Relaxed structures from a DFT study of these cases:
- MoO2Cl2 adsorbed on a full inhibitor layer of aniline (bound by aniline → C6H6N* + H*; 4.5 per nm²) on bare C54-TiSi2(001)
- the reaction MoO2Cl2 → MoO2Cl* + Cl* at a full inhibitor layer of aniline (bound by aniline → C6H6N* + H*; 4.5 per nm²) on bare C54-TiSi2(001)
- the reaction [C6H6N]* + MoO2Cl2 → Cl* + [C6H6N]MoO2Cl* at a full inhibitor layer of aniline (bound by aniline → C6H6N* + H*; 4.5 per nm²) on bare C54-TiSi2(001)
- the reaction MoO2Cl2 → MoOCl2* + O* at a full inhibitor layer of aniline (bound by aniline → C6H6N* + H*; 4.5 per nm²) on bare C54-TiSi2(001)
- MoO2Cl2 adsorbed on a full inhibitor layer of aniline (bound by aniline → C6H6N* + H*; 4.5 per nm²), less one molecule per cell, on bare C54-TiSi2(001)

They can include metastable forms and reference structures, such as a clean host or a free molecule. Learned potentials proposed many of the starting structures, and made any amorphous part.

A slab (C42Cl2H49MoN7O2Si64Ti32), relaxed in r2SCAN+rVV10 with the first 48 atoms held:
199
Lattice="12.5473 0 0 -1.763 12.492 0 0 0 30" pbc="T T F"
Si 4.962 0.254 6
Ti 2.242 0.781 6
Si 12.07 1.307 6
Si 9.447 1.816 6
Ti 6.727 2.342 6
Si 4.008 2.869 6
Si 1.384 3.377 6
Ti 11.212 3.904 6
Si 8.493 4.43 6
Si 5.869 4.939 6
Ti 3.15 5.465 6
Si 0.43 5.992 6
Si 10.354 6.5 6
Ti 7.634 7.027 6
Si 4.915 7.553 6
Si 2.292 8.062 6
Ti -0.428 8.588 6
Si 9.4 9.115 6
Si 6.776 9.623 6
Ti 4.057 10.15 6
Si 1.338 10.676 6
Si -1.286 11.184 6
Ti 8.542 11.711 6
Si 5.822 12.238 6
Ti 0 0 8.127
Si 9.828 0.527 8.127
Si 7.204 1.035 8.127
Ti 4.485 1.562 8.127
Si 1.765 2.088 8.127
Si 11.689 2.596 8.127
Ti 8.97 3.123 8.127
Si 6.25 3.65 8.127
Si 3.627 4.158 8.127
Ti 0.907 4.684 8.127
Si 10.735 5.211 8.127
Si 8.112 5.719 8.127
Ti 5.392 6.246 8.127
Si 2.673 6.773 8.127
Si 0.049 7.281 8.127
Ti 9.877 7.808 8.127
Si 7.158 8.334 8.127
Si 4.534 8.842 8.127
Ti 1.815 9.369 8.127
Si -0.905 9.896 8.127
Si 9.019 10.404 8.127
Ti 6.299 10.931 8.127
Si 3.58 11.457 8.127
Si 0.956 11.965 8.127
Ti 3.614 7.828 10.225
Si 3.559 0.509 10.267
Si 0.912 1.075 10.279
Ti 10.744 1.561 10.267
Si 8.045 2.069 10.26
Si 5.386 2.603 10.254
Ti 2.673 3.145 10.328
Si -0.026 3.63 10.309
Si 9.879 4.173 10.268
Ti 7.173 4.684 10.299
Si 4.435 5.222 10.273
Si 1.851 5.754 10.278
Ti -0.857 6.222 10.327
Si 8.976 6.741 10.26
Si 6.301 7.295 10.285
Si 0.913 8.306 10.289
Si 10.81 8.832 10.268
Ti 8.106 9.385 10.316
Si 5.417 9.839 10.299
Si 2.727 10.415 10.262
Ti 0.032 10.928 10.25
Si 9.883 11.437 10.276
Si 7.197 11.979 10.333
Ti 4.507 12.479 10.27
Si 5.772 1.409 12.296
Si 3.199 1.709 12.339
Si 10.328 3.001 12.32
Si 7.711 3.265 12.314
Si 4.037 6.491 12.292
Si 11.135 7.626 12.32
Si 8.478 7.903 12.286
Si 3.109 9.194 12.328
Si 0.558 9.557 12.323
Si 4.828 11.07 12.317
Si -0.355 12.26 12.329
Si 11.124 0.254 12.352
Ti 4.893 3.859 12.444
Si 6.545 5.925 12.415
Si 2.294 4.547 12.473
Si -0.356 4.922 12.503
Si 7.872 10.746 12.456
Ti 8.439 0.789 12.62
Ti 0.442 2.302 12.627
Ti 9.325 5.453 12.568
Ti 1.415 7.068 12.641
Ti 5.776 8.451 12.64
Ti 10.473 10.148 12.579
Ti 2.262 11.691 12.563
H -1.033 11.496 13.527
H 5.551 11.65 13.538
H 11.816 0.96 13.571
H 6.061 4.897 13.616
H 3.355 4.04 13.662
H 7.344 10.351 13.802
H -0.593 5.221 13.968
N 0.778 2.771 14.511
N 8.927 5.498 14.495
H 9.675 8.906 14.548
N 9.985 9.875 14.486
N 2.545 11.657 14.483
N 8.76 0.753 14.568
H 0.242 3.64 14.606
N 1.473 7.149 14.591
N 5.692 8.428 14.605
H 8.32 6.298 14.672
H 3.328 12.293 14.662
H 9.657 0.316 14.779
H 4.597 5.992 14.771
H 2.463 7.338 14.775
H 10.57 3.439 14.948
H 6.01 9.359 14.883
H 6.645 2.323 15.035
H 11.372 6.995 15.036
H 2.438 0.762 15.144
H 0.216 10.541 15.148
H 10.769 12.335 15.268
C 8.026 0.829 15.74
C 1.353 2.526 15.745
C 9.049 4.779 15.673
C 4.918 6.401 15.721
C 9.862 10.433 15.744
C 2.255 10.997 15.671
C 9.961 3.725 15.8
C 0.841 6.985 15.811
C 5.475 7.689 15.759
C 6.913 1.676 15.864
C -0.556 6.897 15.921
C 0.973 10.488 15.922
C 2.213 1.438 15.96
C 10.316 11.729 16.043
H 4.223 11.293 16.485
H 8.936 8.672 16.576
H 0.419 4.241 16.667
H 7.554 5.94 16.703
C 3.225 10.914 16.68
C 1.08 3.394 16.821
H 4.301 4.67 16.818
C 8.272 5.131 16.791
C 9.299 9.674 16.79
H 7.51 11.907 16.78
C 8.406 0.063 16.858
C 4.752 5.656 16.879
H 2.676 7.031 16.929
C 10.096 3.055 17.004
C 1.603 6.91 16.99
C 5.826 8.213 17.019
C 6.218 1.756 17.062
H 10.805 2.239 17.079
H 5.373 2.43 17.147
H 6.24 9.216 17.075
C 2.765 1.223 17.213
H 10.32 6.618 17.226
C 11.397 6.7 17.159
C 0.652 9.997 17.176
C 10.257 12.215 17.34
H 3.417 0.373 17.368
H -0.353 9.638 17.366
H 12.429 0.705 17.552
C 2.9 10.403 17.926
C 7.705 0.151 18.049
C 8.419 4.461 17.993
C 1.644 3.171 18.065
C 9.335 3.419 18.11
C 5.12 6.178 18.114
C 9.229 10.175 18.079
C 6.603 0.994 18.16
C 1.002 6.701 18.217
C 5.652 7.464 18.173
C 1.606 9.967 18.189
C 2.489 2.085 18.271
C -0.381 6.583 18.313
C 9.715 11.448 18.366
H 3.66 10.364 18.699
H 7.812 4.762 18.839
H 1.42 3.855 18.876
H 8.803 9.561 18.865
H 6.265 12.051 18.9
H 9.443 2.886 19.046
H 4.985 5.594 19.014
H 6.05 1.064 19.088
H 1.623 6.643 19.104
H 5.935 7.885 19.131
H 2.933 1.912 19.243
H 1.343 9.59 19.169
H -0.859 6.412 19.27
H 9.679 11.835 19.378
O 5.045 3.313 20.131
O 6.612 5.324 21.125
Mo 6.063 3.754 21.401
Cl 7.807 2.318 21.508
Cl 4.925 3.673 23.351

A slab (C42Cl2H49MoN7O2Si64Ti32), relaxed in r2SCAN+rVV10 with the first 48 atoms held:
199
Lattice="12.5473 0 0 -1.763 12.492 0 0 0 30" pbc="T T F"
Si 4.962 0.254 6
Ti 2.242 0.781 6
Si 12.07 1.307 6
Si 9.447 1.816 6
Ti 6.727 2.342 6
Si 4.008 2.869 6
Si 1.384 3.377 6
Ti 11.212 3.904 6
Si 8.493 4.43 6
Si 5.869 4.939 6
Ti 3.15 5.465 6
Si 0.43 5.992 6
Si 10.354 6.5 6
Ti 7.634 7.027 6
Si 4.915 7.553 6
Si 2.292 8.062 6
Ti -0.428 8.588 6
Si 9.4 9.115 6
Si 6.776 9.623 6
Ti 4.057 10.15 6
Si 1.338 10.676 6
Si -1.286 11.184 6
Ti 8.542 11.711 6
Si 5.822 12.238 6
Ti 0 0 8.127
Si 9.828 0.527 8.127
Si 7.204 1.035 8.127
Ti 4.485 1.562 8.127
Si 1.765 2.088 8.127
Si 11.689 2.596 8.127
Ti 8.97 3.123 8.127
Si 6.25 3.65 8.127
Si 3.627 4.158 8.127
Ti 0.907 4.684 8.127
Si 10.735 5.211 8.127
Si 8.112 5.719 8.127
Ti 5.392 6.246 8.127
Si 2.673 6.773 8.127
Si 0.049 7.281 8.127
Ti 9.877 7.808 8.127
Si 7.158 8.334 8.127
Si 4.534 8.842 8.127
Ti 1.815 9.369 8.127
Si -0.905 9.896 8.127
Si 9.019 10.404 8.127
Ti 6.299 10.931 8.127
Si 3.58 11.457 8.127
Si 0.956 11.965 8.127
Ti 3.615 7.828 10.225
Si 3.559 0.51 10.266
Si 0.912 1.074 10.28
Ti 10.745 1.561 10.268
Si 8.045 2.069 10.259
Si 5.386 2.605 10.253
Ti 2.674 3.145 10.327
Si -0.029 3.629 10.308
Si 9.878 4.174 10.271
Ti 7.173 4.683 10.3
Si 4.437 5.222 10.273
Si 1.852 5.754 10.277
Ti -0.855 6.22 10.329
Si 8.977 6.74 10.261
Si 6.302 7.294 10.286
Si 0.913 8.307 10.289
Si 10.811 8.832 10.268
Ti 8.107 9.383 10.315
Si 5.418 9.838 10.299
Si 2.727 10.414 10.262
Ti 0.032 10.928 10.25
Si 9.885 11.437 10.278
Si 7.198 11.977 10.332
Ti 4.507 12.479 10.27
Si 5.776 1.413 12.293
Si 3.199 1.711 12.338
Si 10.331 2.999 12.321
Si 7.716 3.264 12.314
Si 4.037 6.491 12.293
Si 11.136 7.626 12.32
Si 8.479 7.901 12.287
Si 3.11 9.195 12.328
Si 0.56 9.559 12.325
Si 4.83 11.07 12.316
Si -0.349 12.26 12.33
Si 11.119 0.253 12.352
Ti 4.89 3.859 12.443
Si 6.544 5.923 12.416
Si 2.293 4.546 12.472
Si -0.337 4.921 12.508
Si 7.874 10.742 12.454
Ti 8.44 0.785 12.62
Ti 0.44 2.298 12.63
Ti 9.325 5.452 12.572
Ti 1.416 7.068 12.639
Ti 5.778 8.45 12.641
Ti 10.475 10.148 12.578
Ti 2.265 11.694 12.559
H -1.036 11.5 13.525
H 5.556 11.655 13.534
H 11.814 0.951 13.571
H 6.057 4.894 13.617
H 3.348 4.04 13.664
H 7.344 10.348 13.801
H -0.603 5.207 13.971
N 0.771 2.748 14.517
N 8.926 5.496 14.502
H 9.672 8.919 14.541
N 9.989 9.886 14.483
N 2.547 11.675 14.479
N 8.777 0.741 14.568
H 0.208 3.6 14.612
N 1.478 7.144 14.59
N 5.696 8.434 14.61
H 8.318 6.294 14.681
H 3.327 12.316 14.653
H 9.663 0.287 14.782
H 4.615 5.99 14.785
H 2.469 7.316 14.781
H 10.574 3.442 14.942
H 6.013 9.367 14.883
H 6.675 2.332 15.012
H 11.373 7.033 15.009
H 2.461 0.767 15.162
H 0.216 10.583 15.174
H 10.805 12.331 15.29
C 8.039 0.831 15.736
C 1.371 2.535 15.744
C 9.055 4.776 15.678
C 4.926 6.409 15.734
C 9.86 10.441 15.742
C 2.268 11.012 15.667
C 6.934 1.691 15.847
C 9.973 3.724 15.799
C 0.832 6.992 15.804
C 5.478 7.701 15.765
C -0.567 6.929 15.902
C 0.987 10.512 15.934
C 2.248 1.462 15.966
C 10.328 11.729 16.055
H 8.899 8.688 16.547
H 4.251 11.292 16.452
H 0.422 4.252 16.649
H 7.555 5.923 16.716
C 3.256 10.913 16.659
C 1.104 3.422 16.806
H 4.306 4.686 16.835
C 8.279 5.118 16.799
C 9.273 9.683 16.775
H 7.503 11.906 16.796
C 8.405 0.071 16.863
C 4.754 5.672 16.895
H 2.657 7.007 16.939
C 6.234 1.787 17.04
C 10.117 3.051 17
C 1.58 6.908 16.99
C 5.817 8.234 17.024
H 10.83 2.239 17.07
H 5.396 2.47 17.108
C 11.371 6.748 17.134
H 6.225 9.24 17.078
C 2.834 1.287 17.21
H 10.292 6.688 17.191
C 0.685 10.003 17.187
H 3.499 0.447 17.372
H -0.319 9.651 17.395
C 10.254 12.209 17.354
H 12.437 0.69 17.586
C 2.951 10.381 17.9
C 1.7 3.239 18.041
C 8.432 4.441 17.997
C 7.7 0.179 18.05
C 6.606 1.035 18.149
C 9.356 3.407 18.109
C 5.11 6.205 18.13
C 9.188 10.178 18.065
C 0.963 6.718 18.213
C 5.635 7.495 18.182
C 1.66 9.945 18.178
C 2.573 2.175 18.25
C -0.422 6.627 18.297
C 9.682 11.444 18.366
H 3.723 10.326 18.66
H 1.476 3.932 18.843
H 7.818 4.721 18.846
H 8.747 9.564 18.843
H 6.25 12.082 18.906
H 9.473 2.871 19.043
H 4.968 5.629 19.037
H 6.053 1.118 19.076
H 1.573 6.657 19.108
H 5.904 7.932 19.137
H 3.038 2.03 19.218
H 1.411 9.545 19.153
H -0.912 6.478 19.251
H 9.632 11.832 19.374
O 0.715 0.663 20.519
O -0.636 10.456 20.621
Cl 2.058 12.267 20.926
Mo -0.156 11.936 21.263
Cl -0.567 11.957 23.485

A slab (C42Cl2H49MoN7O2Si64Ti32), relaxed in r2SCAN+rVV10 with the first 48 atoms held:
199
Lattice="12.5473 0 0 -1.763 12.492 0 0 0 30" pbc="T T F"
Si 4.962 0.254 6
Ti 2.242 0.781 6
Si 12.07 1.307 6
Si 9.447 1.816 6
Ti 6.727 2.342 6
Si 4.008 2.869 6
Si 1.384 3.377 6
Ti 11.212 3.904 6
Si 8.493 4.43 6
Si 5.869 4.939 6
Ti 3.15 5.465 6
Si 0.43 5.992 6
Si 10.354 6.5 6
Ti 7.634 7.027 6
Si 4.915 7.553 6
Si 2.292 8.062 6
Ti -0.428 8.588 6
Si 9.4 9.115 6
Si 6.776 9.623 6
Ti 4.057 10.15 6
Si 1.338 10.676 6
Si -1.286 11.184 6
Ti 8.542 11.711 6
Si 5.822 12.238 6
Ti 0 0 8.127
Si 9.828 0.527 8.127
Si 7.204 1.035 8.127
Ti 4.485 1.562 8.127
Si 1.765 2.088 8.127
Si 11.689 2.596 8.127
Ti 8.97 3.123 8.127
Si 6.25 3.65 8.127
Si 3.627 4.158 8.127
Ti 0.907 4.684 8.127
Si 10.735 5.211 8.127
Si 8.112 5.719 8.127
Ti 5.392 6.246 8.127
Si 2.673 6.773 8.127
Si 0.049 7.281 8.127
Ti 9.877 7.808 8.127
Si 7.158 8.334 8.127
Si 4.534 8.842 8.127
Ti 1.815 9.369 8.127
Si -0.905 9.896 8.127
Si 9.019 10.404 8.127
Ti 6.299 10.931 8.127
Si 3.58 11.457 8.127
Si 0.956 11.965 8.127
Si 6.286 7.31 10.235
Ti 3.6 7.821 10.236
Ti 8.083 9.381 10.236
Si 2.707 10.44 10.248
Ti 6.254 0.031 10.31
Si 3.548 0.502 10.272
Si 0.896 1.067 10.301
Ti 10.761 1.54 10.308
Si 8.033 2.061 10.278
Si 5.404 2.637 10.301
Ti 2.706 3.1 10.291
Si 0.03 3.63 10.284
Si 9.916 4.18 10.258
Ti 7.197 4.703 10.271
Si 4.496 5.159 10.252
Si 1.857 5.719 10.283
Ti -0.865 6.251 10.32
Si 8.979 6.758 10.284
Si 0.895 8.298 10.274
Si 10.805 8.831 10.295
Si 5.381 9.892 10.28
Ti 0.016 10.914 10.276
Si 9.858 11.439 10.321
Si 7.195 11.978 10.316
Si 4.112 6.445 12.208
Si 10.353 3.018 12.286
Si 7.724 3.348 12.28
Si 6.767 6.115 12.327
Si 8.584 8.037 12.267
Si 3.081 9.2 12.268
Si 0.496 9.48 12.335
Si 4.835 11.101 12.291
Si -0.345 12.3 12.319
Si 3.187 1.658 12.367
Si 2.301 4.43 12.405
Si -0.248 4.93 12.383
Si 7.783 10.623 12.394
Si 10.947 0.181 12.485
Si 5.656 1.305 12.47
Ti 8.346 0.81 12.617
Ti 0.519 2.428 12.648
Ti 9.482 5.438 12.565
Ti 1.461 7.01 12.618
Si 11.243 7.541 12.564
Ti 5.816 8.584 12.593
Ti 10.412 10.129 12.617
Ti 2.211 11.619 12.585
Ti 5.012 3.893 12.692
H 5.796 11.64 13.401
H 6.229 5.327 13.516
H -1.144 11.674 13.487
H 3.256 4.09 13.583
H 0.161 5.974 13.557
H 7.124 9.96 13.619
H 11.348 0.539 13.889
O 6.223 0.896 14.034
N 10.467 6.787 14.123
H 9.741 7.486 14.254
Mo 6.824 2.69 14.413
H 9.498 2.135 14.501
O 5.187 3.608 14.542
H 3.102 6.816 14.501
N 2.147 7.176 14.481
N 5.299 8.67 14.513
N 2.187 11.276 14.523
N 8.766 1.434 14.612
N 0.693 2.364 14.583
H 9.107 9.575 14.644
N 10.005 10.05 14.561
H 2.056 10.267 14.601
H 0.037 1.58 14.708
Cl 8.5 4.59 14.727
H 4.782 9.539 14.652
H -0.304 4.854 15.139
H 6.33 6.259 15.084
H 2.538 4.238 15.25
H -0.079 8.429 15.289
H -0.248 11.242 15.327
H 3.894 1.35 15.359
C 10.736 6.37 15.471
C 1.181 2.669 15.85
C 1.8 7.492 15.779
C 5.7 8.204 15.757
C 10.332 10.507 15.828
C 2.407 11.749 15.81
H 5.61 11.959 15.81
C 8.956 0.912 15.907
C 11.628 5.376 15.859
C 6.233 6.92 15.933
C 4.117 0.618 16.128
C 2.141 3.667 16.078
H 9.192 7.705 16.146
C 0.593 8.136 16.089
C -0.981 11.108 16.114
H 10.505 2.339 16.336
C 9.93 6.969 16.445
C 6.366 12.415 16.44
H 3.626 6.7 16.598
H 2.703 9.768 16.604
C 9.89 1.538 16.741
H 8.444 9.884 16.678
H -0.046 1.188 16.808
Cl 6.842 2.933 16.792
C 2.676 7.168 16.831
H 5.125 10.004 16.772
C 2.679 10.826 16.836
C 5.551 9.018 16.892
C 9.421 10.314 16.886
C 0.693 1.962 16.961
C 11.734 5.039 17.202
C 6.593 6.467 17.194
H 6.99 5.465 17.294
C 4.351 1.031 17.428
C 2.592 3.927 17.362
C 0.256 8.384 17.408
C -0.664 11.469 17.415
H -0.1 4.286 17.498
H 3.361 4.673 17.507
H 4.331 2.086 17.65
H -0.69 8.852 17.633
H 0.299 11.919 17.617
C 10.028 6.616 17.777
C 6.425 12.133 17.797
C 9.956 1.234 18.089
C 2.337 7.438 18.145
C 5.913 8.563 18.148
C 2.904 11.25 18.133
C 1.138 2.24 18.242
C 10.943 5.648 18.165
C 9.754 10.665 18.181
H 5.73 11.42 18.22
C 6.435 7.283 18.31
C 4.625 0.114 18.438
C 1.118 8.036 18.443
C 2.088 3.23 18.456
H 9.384 7.102 18.501
C -1.557 11.243 18.456
C 9.086 0.296 18.63
H 10.668 1.756 18.718
H 3.031 7.174 18.936
H 3.106 10.512 18.902
H 5.781 9.211 19.008
H 9.038 10.494 18.975
H 0.742 1.667 19.074
H 11.04 5.364 19.206
H 6.71 6.92 19.294
H 4.811 0.459 19.448
H 2.451 3.443 19.454
H 0.839 8.239 19.47
H -1.287 11.507 19.472
H 9.105 0.078 19.692

A slab (C42Cl2H49MoN7O2Si64Ti32), relaxed in r2SCAN+rVV10 with the first 48 atoms held:
199
Lattice="12.5473 0 0 -1.763 12.492 0 0 0 30" pbc="T T F"
Si 4.962 0.254 6
Ti 2.242 0.781 6
Si 12.07 1.307 6
Si 9.447 1.816 6
Ti 6.727 2.342 6
Si 4.008 2.869 6
Si 1.384 3.377 6
Ti 11.212 3.904 6
Si 8.493 4.43 6
Si 5.869 4.939 6
Ti 3.15 5.465 6
Si 0.43 5.992 6
Si 10.354 6.5 6
Ti 7.634 7.027 6
Si 4.915 7.553 6
Si 2.292 8.062 6
Ti -0.428 8.588 6
Si 9.4 9.115 6
Si 6.776 9.623 6
Ti 4.057 10.15 6
Si 1.338 10.676 6
Si -1.286 11.184 6
Ti 8.542 11.711 6
Si 5.822 12.238 6
Ti 0 0 8.127
Si 9.828 0.527 8.127
Si 7.204 1.035 8.127
Ti 4.485 1.562 8.127
Si 1.765 2.088 8.127
Si 11.689 2.596 8.127
Ti 8.97 3.123 8.127
Si 6.25 3.65 8.127
Si 3.627 4.158 8.127
Ti 0.907 4.684 8.127
Si 10.735 5.211 8.127
Si 8.112 5.719 8.127
Ti 5.392 6.246 8.127
Si 2.673 6.773 8.127
Si 0.049 7.281 8.127
Ti 9.877 7.808 8.127
Si 7.158 8.334 8.127
Si 4.534 8.842 8.127
Ti 1.815 9.369 8.127
Si -0.905 9.896 8.127
Si 9.019 10.404 8.127
Ti 6.299 10.931 8.127
Si 3.58 11.457 8.127
Si 0.956 11.965 8.127
Ti 6.273 0.011 10.235
Si 8.057 2.055 10.236
Ti 0.019 10.938 10.238
Si 0.908 1.03 10.305
Ti 10.742 1.538 10.271
Si 5.358 2.674 10.266
Si -0.041 3.635 10.279
Si 9.891 4.167 10.26
Ti 7.18 4.682 10.287
Si 4.462 5.208 10.284
Si 1.848 5.754 10.29
Ti -0.854 6.232 10.285
Si 9.011 6.701 10.251
Si 6.292 7.321 10.255
Ti 3.601 7.861 10.278
Si 0.896 8.361 10.291
Si 10.806 8.843 10.255
Ti 8.12 9.353 10.276
Si 5.423 9.852 10.269
Si 2.7 10.476 10.287
Si 9.873 11.417 10.273
Si 7.201 11.939 10.305
Si 3.565 0.555 10.408
Ti 2.638 3.158 10.437
H 3.388 3.37 12.086
Si 6.067 1.47 12.229
Si 4.886 11.104 12.232
Si 10.286 2.967 12.293
Si 7.786 3.281 12.271
Si 4.02 6.443 12.302
Si 11.156 7.612 12.276
Si 8.445 7.859 12.251
Si 11.095 0.17 12.362
Si -0.502 4.93 12.44
Si 6.579 6.022 12.36
Si 3.076 9.268 12.359
Si 0.534 9.613 12.353
Si 7.779 10.643 12.407
Si -0.345 12.117 12.397
Si 1.946 4.607 12.538
Ti 8.522 0.75 12.568
Si 2.839 1.625 12.626
Ti 0.276 2.316 12.615
Ti 9.447 5.473 12.611
Ti 1.347 7.113 12.604
Ti 5.768 8.511 12.61
Ti 10.38 10.1 12.57
Ti 5.065 3.839 12.727
Ti 2.33 11.783 12.767
H 5.741 11.695 13.386
O 5.593 0.625 13.618
H 11.828 0.856 13.558
H 6.25 5.136 13.601
H 7.114 9.964 13.613
H -1.163 11.445 13.561
H 11.223 5.328 13.716
O 5.592 3.134 14.417
H 9.834 8.583 14.359
N 9.789 9.6 14.408
N 8.434 1.087 14.509
Mo 4.324 1.761 14.537
Cl 2.955 4.266 14.542
N 8.823 5.542 14.514
N 1.335 7.121 14.537
N 5.227 8.547 14.529
H 8.633 2.081 14.627
N 0.337 2.753 14.552
H 0.249 3.767 14.599
H 8.139 6.281 14.655
H 2.344 7.275 14.67
H 5.098 9.543 14.723
N 2.292 11.819 14.88
H 10.454 3.453 15.004
H 5.538 5.91 15.017
H -0.001 10.327 14.954
H 3.281 11.867 15.128
H 11.273 6.898 15.169
H 0.807 0.249 15.399
H 6.671 11.06 15.427
H 9.504 12.046 15.485
C 7.925 0.64 15.718
C 8.996 4.881 15.717
C 4.996 7.872 15.72
C 9.388 9.909 15.692
C 0.549 2.337 15.848
C 0.793 6.863 15.78
C 9.877 3.797 15.857
C 5.221 6.497 15.866
C 0.506 10.443 15.905
C -0.588 6.766 15.997
C 1.678 11.193 15.989
C 6.228 11.784 16.101
C 0.765 0.997 16.182
H 9.084 7.843 16.208
C 9.328 11.223 16.166
H 7.274 2.599 16.329
C 7.386 1.564 16.633
H 0.429 4.339 16.63
C 9.068 8.863 16.579
H 2.716 6.73 16.706
H 4.248 9.613 16.738
Cl 3.811 2.009 16.751
H 7.594 6.129 16.769
C 4.531 8.574 16.847
C 0.585 3.297 16.879
C 8.286 5.302 16.858
C 1.652 6.691 16.877
H -0.926 9.25 16.952
C -0.014 9.823 17.034
C 10.038 3.175 17.086
C 5.07 5.873 17.097
H 10.708 2.329 17.164
H 5.248 4.805 17.165
C 2.305 11.304 17.24
C 11.474 6.522 17.274
H 3.204 11.902 17.321
H 10.409 6.439 17.431
C 5.902 11.413 17.398
C 0.946 0.628 17.504
C 9.06 11.467 17.503
H 6.059 10.388 17.703
H -0.66 12.079 17.745
C 7.026 1.173 17.911
C 8.797 9.115 17.911
H 9.031 12.489 17.858
C 8.47 4.686 18.085
C 1.158 6.467 18.147
C 4.427 7.961 18.083
C 0.782 2.922 18.193
C 9.357 3.622 18.212
C 4.715 6.604 18.225
C 0.622 9.926 18.264
C 5.433 12.346 18.315
C -0.214 6.38 18.356
C 8.819 10.423 18.389
C 1.79 10.674 18.36
C 0.948 1.579 18.518
H 6.62 1.91 18.594
H 8.577 8.287 18.577
H 7.91 5.043 18.943
H 4.081 8.541 18.931
H 0.798 3.684 18.964
H 1.853 6.348 18.971
H 0.205 9.429 19.132
H 9.496 3.128 19.166
H 4.621 6.117 19.188
H -0.616 6.192 19.345
H 2.302 10.779 19.31
H 5.19 12.043 19.327
H 8.614 10.631 19.432
H 1.1 1.274 19.546
